Relaxed surfaces of AlInAs2 (I-42d)

Miller indices refer to the conventional cell with roughly a = 5.9 Å, c = 11.8 Å. A slab's termination, or an adsorbate's site, needn't be the most stable one. Unless it was free, the lattice is the bulk crystal's, which may come from another functional.

A (110) slab (6 Al, 12 As and 6 In atoms), relaxed in r2SCAN:
24
Lattice="7.194 0 0 -2.3706 6.7921 0 0 0 24.9714" pbc="T T F"
As -1.28 5.877 6.935
As 3.595 2.707 7.138
In 3.325 0.171 7.728
Al 5.752 3.616 7.774
In -2.289 6.72 9.25
As 0.157 2.572 9.266
Al 2.513 3.336 9.259
As 2.455 5.789 9.518
As 3.606 2.405 11.294
In -1.114 3.335 11.485
As -1.042 5.983 11.497
Al 1.309 6.735 11.498
In 2.483 3.335 13.487
As 2.555 5.983 13.474
Al -2.288 6.735 13.473
As 0.009 2.405 13.677
As -1.142 5.789 15.453
As 3.754 2.572 15.705
Al -1.084 3.336 15.713
In 1.308 6.72 15.722
In 6.922 0.171 17.243
Al 2.155 3.616 17.197
As -0.002 2.707 17.833
As 2.317 5.877 18.036

A (102) slab (10 Al, 20 As and 10 In atoms), relaxed in r2SCAN:
40
Lattice="5.8906 0 0 0 16.6256 0 0 0 22.8705" pbc="T T F"
As 1.445 4.332 6.944
As 1.564 8.324 7.05
As 1.253 0.002 7.052
As 1.362 12.31 7.168
In 2.629 2.127 7.679
In 2.631 14.515 7.73
Al 2.629 6.28 7.757
Al 2.63 10.355 7.806
Al 0.145 0 9.257
In 0.157 4.174 9.276
In 0.142 8.315 9.297
As 4.533 10.487 9.287
Al 0.132 12.453 9.292
As 4.705 14.541 9.322
As 4.568 1.984 9.431
As 4.403 6.24 9.402
As 1.554 0.113 11.307
Al 3.072 2.074 11.397
As 1.727 4.148 11.435
As 1.395 12.46 11.435
In 3.048 14.548 11.398
Al 3.072 6.221 11.473
In 3.048 10.373 11.473
As 1.554 8.182 11.563
As 4.568 6.311 13.44
As 4.403 2.055 13.469
As 4.705 10.379 13.548
In 0.157 4.121 13.595
Al 0.145 8.295 13.614
Al 0.132 12.467 13.578
As 4.533 14.434 13.584
In 0.142 16.606 13.573
Al 2.629 2.015 15.113
In 2.631 10.405 15.14
Al 2.63 14.565 15.064
In 2.629 6.168 15.192
As 1.362 12.61 15.702
As 1.253 8.293 15.818
As 1.564 16.596 15.821
As 1.445 3.963 15.927

A (101) slab (12 Al, 24 As and 12 In atoms), relaxed in r2SCAN:
48
Lattice="5.8906 0 0 0 13.1268 0 0 0 30.1325" pbc="T T F"
As 2.127 10.619 7.492
In 4.746 1.735 8.055
As 1.424 5.852 8.321
In 2.697 8.178 8.362
As 4.039 12.022 8.492
Al 0.159 10.624 9.16
Al 2.68 4.066 9.423
As 1.543 1.879 9.585
As 4.826 8.545 9.824
Al 0.147 6.483 10.349
Al 2.905 13.059 10.468
As 4.523 4.597 10.925
As 1.429 11.252 11.157
In 0.1 2.526 11.736
In 3.047 9.222 11.761
As 4.291 0.624 12.417
As 1.419 7.186 12.366
In 3.034 5.215 13.045
In 5.886 11.812 13.237
As 1.535 3.185 13.863
As 4.447 9.731 13.932
Al 0.069 7.836 14.342
Al 3.007 1.297 14.411
As 4.659 5.847 15.005
As 1.714 12.454 15.128
Al 0.061 3.878 15.721
Al 3.015 10.465 15.791
As 1.502 8.57 16.201
As 4.48 1.989 16.269
In 2.94 6.49 16.896
In 0.089 13.086 17.087
As 1.346 4.55 17.715
As 4.365 11.115 17.766
In 3.045 2.649 18.397
In 0.102 9.079 18.371
As 4.375 7.049 18.976
As 1.577 0.577 19.208
Al 5.85 5.242 19.664
Al 3.092 11.818 19.783
As 1.88 9.756 20.308
As 4.488 3.296 20.547
Al 5.626 1.109 20.709
Al 3.104 7.677 20.973
As 1.094 6.279 21.64
In 5.642 10.123 21.77
As 4.37 12.449 21.811
In 1.801 3.439 22.078
As 5.073 7.682 22.64

A (211) slab (8 Al, 16 As and 8 In atoms), relaxed in r2SCAN with the first 13 atoms held:
32
Lattice="7.194 0 0 -0.041 11.0068 0 0 0 24.3674" pbc="T T F"
As 5.915 3.182 10.196
In 7.153 9.431 10.383
As 4.688 10.34 10.637
Al 5.968 5.499 11.025
As 3.629 6.244 11.212
Al 4.782 1.567 11.668
As 2.444 2.229 12.057
In 3.556 8.642 12.311
As 1.091 9.469 12.767
In 2.371 4.711 12.953
As 7.1 5.62 13.207
Al 1.185 0.779 13.596
As 6.041 1.524 13.782
As 3.232 7.949 7.38
In 5.422 6.611 7.71
As 2.018 4.054 7.837
In 4.561 3.962 8.083
As 1.015 10.96 8.502
Al 3.088 9.845 8.841
Al 2.334 6.247 8.985
As 0.052 6.975 9.539
In 1.242 2.315 9.648
Al 0.011 7.787 14.332
As 4.78 8.558 14.74
In 6.226 3.919 14.932
In 4.301 0.123 15.155
As 3.757 4.688 15.273
Al 3.159 6.964 15.66
As 1.967 0.871 16.002
Al 2.047 3.309 16.194
As 0.953 7.153 16.589
As 0.326 4.758 17.112
